Relaxed structures from a DFT study of the (11-26)[1-100] symmetric tilt grain boundary in hcp Ru

They can include metastable forms and reference structures, such as a clean host or a free molecule. Learned potentials proposed many of the starting structures, and made any amorphous part.

One form of the boundary (Ru72), relaxed in r2SCAN:
72
Lattice="4.6836 0 0 0 9.1639 0 0 0 23.1865" pbc="T T T"
Ru 0.788 1.668 0.071
Ru 1.554 6.25 0.071
Ru 3.129 2.914 0.693
Ru 3.896 7.495 0.693
Ru 0.768 4.052 1.325
Ru 1.574 8.634 1.325
Ru 3.892 0.715 1.979
Ru 3.133 5.296 1.979
Ru 1.606 1.874 2.551
Ru 0.736 6.456 2.551
Ru 3.868 3.121 3.254
Ru 3.157 7.703 3.254
Ru 1.591 4.289 3.77
Ru 0.751 8.871 3.77
Ru 3.197 0.932 4.543
Ru 3.828 5.514 4.543
Ru 0.798 2.136 4.957
Ru 1.544 6.718 4.957
Ru 3.307 3.19 6.178
Ru 0.869 4.475 6.178
Ru 3.718 7.772 6.178
Ru 1.473 9.057 6.178
Ru 0.798 2.136 7.4
Ru 1.544 6.718 7.4
Ru 3.197 0.932 7.814
Ru 3.828 5.514 7.814
Ru 1.591 4.289 8.587
Ru 0.751 8.871 8.587
Ru 3.868 3.121 9.103
Ru 3.157 7.703 9.103
Ru 1.606 1.874 9.806
Ru 0.736 6.456 9.806
Ru 3.892 0.715 10.378
Ru 3.133 5.296 10.378
Ru 0.768 4.052 11.032
Ru 1.574 8.634 11.032
Ru 3.129 2.914 11.664
Ru 3.896 7.495 11.664
Ru 0.788 1.668 12.286
Ru 1.554 6.25 12.286
Ru 3.11 0.53 12.919
Ru 3.915 5.112 12.919
Ru 1.55 3.867 13.572
Ru 0.791 8.449 13.572
Ru 3.947 2.708 14.144
Ru 3.078 7.289 14.144
Ru 1.527 1.461 14.847
Ru 0.815 6.043 14.847
Ru 3.932 0.293 15.363
Ru 3.093 4.875 15.363
Ru 0.855 3.65 16.136
Ru 1.487 8.232 16.136
Ru 3.14 2.446 16.55
Ru 3.885 7.027 16.55
Ru 3.211 0.107 17.772
Ru 0.966 1.392 17.772
Ru 3.815 4.689 17.772
Ru 1.376 5.974 17.772
Ru 3.14 2.446 18.993
Ru 3.885 7.027 18.993
Ru 0.855 3.65 19.407
Ru 1.487 8.232 19.407
Ru 3.932 0.293 20.18
Ru 3.093 4.875 20.18
Ru 1.527 1.461 20.696
Ru 0.815 6.043 20.696
Ru 3.947 2.708 21.399
Ru 3.078 7.289 21.399
Ru 1.55 3.867 21.971
Ru 0.791 8.449 21.971
Ru 3.11 0.53 22.625
Ru 3.915 5.112 22.625

One form of the boundary (Ru72), relaxed in r2SCAN:
72
Lattice="4.6836 0 0 0 9.1639 0 0 0 23.2332" pbc="T T T"
Ru 0.769 1.779 0.026
Ru 1.577 6.347 0.004
Ru 3.133 3.02 0.67
Ru 3.879 7.602 0.677
Ru 1.588 8.759 1.249
Ru 0.742 4.156 1.282
Ru 3.872 0.826 1.938
Ru 3.142 5.421 1.939
Ru 0.77 6.591 2.422
Ru 1.601 1.987 2.492
Ru 3.811 3.253 3.319
Ru 3.241 7.582 3.566
Ru 0.769 8.956 3.641
Ru 1.495 4.393 3.713
Ru 3.214 0.939 4.507
Ru 0.821 2.154 4.901
Ru 0.821 6.736 4.89
Ru 3.214 5.521 5.284
Ru 1.495 8.975 6.078
Ru 3.241 3 6.225
Ru 0.769 4.374 6.151
Ru 3.811 7.835 6.472
Ru 1.601 6.569 7.3
Ru 0.77 2.009 7.369
Ru 3.142 0.84 7.852
Ru 3.872 5.408 7.853
Ru 1.588 4.177 8.542
Ru 0.742 8.738 8.509
Ru 3.879 3.02 9.114
Ru 3.133 7.602 9.121
Ru 1.577 1.765 9.787
Ru 0.769 6.361 9.765
Ru 3.901 0.616 10.383
Ru 3.125 5.202 10.382
Ru 0.783 3.966 11.024
Ru 1.559 8.544 11.025
Ru 3.107 2.817 11.621
Ru 3.914 7.385 11.643
Ru 0.805 1.562 12.294
Ru 1.55 6.144 12.286
Ru 3.095 0.405 12.866
Ru 3.941 5.008 12.899
Ru 1.541 3.742 13.556
Ru 0.812 8.338 13.554
Ru 3.914 2.573 14.038
Ru 3.083 7.177 14.108
Ru 0.873 5.911 14.936
Ru 1.442 1.582 15.183
Ru 3.914 0.208 15.257
Ru 3.188 4.771 15.329
Ru 1.469 8.225 16.123
Ru 3.863 2.428 16.506
Ru 3.863 7.01 16.518
Ru 1.469 3.643 16.901
Ru 3.188 0.189 17.695
Ru 3.914 4.79 17.767
Ru 1.442 6.164 17.841
Ru 0.873 1.329 18.088
Ru 3.083 2.595 18.916
Ru 3.914 7.155 18.986
Ru 0.812 3.756 19.47
Ru 1.541 8.324 19.469
Ru 3.941 0.426 20.126
Ru 3.095 4.987 20.158
Ru 1.55 1.562 20.738
Ru 0.805 6.144 20.73
Ru 3.914 2.803 21.382
Ru 3.107 7.399 21.404
Ru 1.559 3.962 21.999
Ru 0.783 8.548 22
Ru 3.125 0.62 22.642
Ru 3.901 5.197 22.641

The cleaved cell (Ru72, net moment 2.9 μB), relaxed in r2SCAN:
72
Lattice="4.6836 0 0 0 9.1639 0 0 0 36.1865" pbc="T T F"
Ru 0.769 2.041 7.115
Ru 1.576 6.623 7.115
Ru 3.162 0.935 7.68
Ru 3.867 5.516 7.68
Ru 1.56 4.315 8.218
Ru 0.785 8.897 8.218
Ru 3.889 3.139 8.799
Ru 3.139 7.721 8.799
Ru 1.581 1.888 9.476
Ru 0.764 6.47 9.476
Ru 3.911 0.7 10.09
Ru 3.118 5.282 10.09
Ru 0.776 4.073 10.73
Ru 1.569 8.655 10.73
Ru 3.127 2.911 11.351
Ru 3.902 7.493 11.351
Ru 0.79 1.67 11.968
Ru 1.555 6.252 11.968
Ru 3.109 0.527 12.614
Ru 3.919 5.109 12.614
Ru 1.554 3.866 13.259
Ru 0.791 8.448 13.259
Ru 3.951 2.711 13.835
Ru 3.078 7.293 13.835
Ru 1.525 1.468 14.548
Ru 0.82 6.05 14.548
Ru 3.933 0.304 15.053
Ru 3.096 4.886 15.053
Ru 0.855 3.655 15.822
Ru 1.49 8.237 15.822
Ru 3.142 2.453 16.248
Ru 3.887 7.035 16.248
Ru 0.968 1.403 17.433
Ru 1.377 5.985 17.433
Ru 3.21 0.112 17.457
Ru 3.819 4.694 17.457
Ru 3.138 2.444 18.692
Ru 3.891 7.026 18.692
Ru 0.853 3.649 19.109
Ru 1.492 8.231 19.109
Ru 3.932 0.289 19.872
Ru 3.097 4.871 19.872
Ru 1.526 1.463 20.401
Ru 0.819 6.044 20.401
Ru 3.949 2.712 21.09
Ru 3.08 7.294 21.09
Ru 1.551 3.874 21.661
Ru 0.794 8.456 21.661
Ru 3.109 0.521 22.324
Ru 3.92 5.103 22.324
Ru 0.789 1.672 22.955
Ru 1.556 6.254 22.955
Ru 3.12 2.905 23.57
Ru 3.909 7.487 23.57
Ru 0.782 4.063 24.219
Ru 1.563 8.645 24.219
Ru 3.898 0.707 24.839
Ru 3.131 5.289 24.839
Ru 1.574 1.889 25.458
Ru 0.771 6.471 25.458
Ru 3.911 3.084 26.098
Ru 3.118 7.666 26.098
Ru 1.58 4.28 26.712
Ru 0.766 8.862 26.712
Ru 3.145 0.946 27.386
Ru 3.884 5.528 27.386
Ru 0.787 2.123 27.964
Ru 1.558 6.705 27.964
Ru 3.163 3.326 28.51
Ru 3.866 7.907 28.51
Ru 0.769 4.435 29.071
Ru 1.576 9.017 29.071

The cleaved cell (Ru72, net moment 0.1 μB), relaxed in r2SCAN with forces of up to 0.10 eV/Å left:
72
Lattice="4.6836 0 0 0 9.1639 0 0 0 36.1865" pbc="T T F"
Ru 0.771 4.445 6.534
Ru 3.159 3.34 7.054
Ru 0.791 2.109 7.678
Ru 1.554 6.634 7.724
Ru 3.89 5.52 8.218
Ru 3.164 0.964 8.261
Ru 0.804 8.894 8.805
Ru 1.596 4.267 8.876
Ru 3.923 3.108 9.45
Ru 3.181 7.713 9.411
Ru 1.586 1.868 10.102
Ru 0.773 6.466 10.109
Ru 3.936 0.699 10.697
Ru 3.147 5.298 10.738
Ru 1.581 8.656 11.336
Ru 0.799 4.061 11.36
Ru 3.141 2.904 11.983
Ru 3.922 7.493 11.972
Ru 0.808 1.665 12.601
Ru 1.571 6.254 12.607
Ru 3.128 0.523 13.227
Ru 3.942 5.108 13.251
Ru 1.569 3.868 13.904
Ru 0.811 8.449 13.882
Ru 3.969 2.708 14.461
Ru 3.098 7.296 14.467
Ru 1.543 1.467 15.178
Ru 0.837 6.044 15.159
Ru 3.95 0.293 15.678
Ru 3.114 4.879 15.686
Ru 1.507 8.227 16.447
Ru 0.873 3.659 16.459
Ru 3.163 2.446 16.872
Ru 3.909 7.028 16.87
Ru 0.974 1.403 18.045
Ru 3.215 0.109 18.092
Ru 3.814 4.691 18.095
Ru 1.371 5.985 18.142
Ru 3.12 2.446 19.316
Ru 3.866 7.028 19.315
Ru 0.838 3.645 19.74
Ru 1.472 8.24 19.727
Ru 3.915 0.297 20.5
Ru 3.079 4.875 20.509
Ru 1.509 1.462 21.027
Ru 0.802 6.049 21.008
Ru 3.93 2.714 21.72
Ru 3.06 7.29 21.725
Ru 1.534 3.867 22.305
Ru 0.776 8.45 22.283
Ru 3.087 0.526 22.935
Ru 3.9 5.105 22.959
Ru 0.774 1.672 23.58
Ru 1.537 6.247 23.585
Ru 3.106 2.911 24.214
Ru 3.888 7.486 24.203
Ru 1.546 8.643 24.826
Ru 0.764 4.074 24.851
Ru 3.882 0.717 25.448
Ru 3.093 5.281 25.489
Ru 1.573 1.884 26.077
Ru 0.759 6.45 26.084
Ru 3.105 7.689 26.737
Ru 3.848 3.131 26.775
Ru 0.749 8.849 27.311
Ru 1.541 4.312 27.381
Ru 3.865 5.545 27.926
Ru 3.139 0.938 27.969
Ru 0.791 2.052 28.462
Ru 1.554 6.691 28.508
Ru 3.87 7.922 29.132
Ru 1.574 9.027 29.652
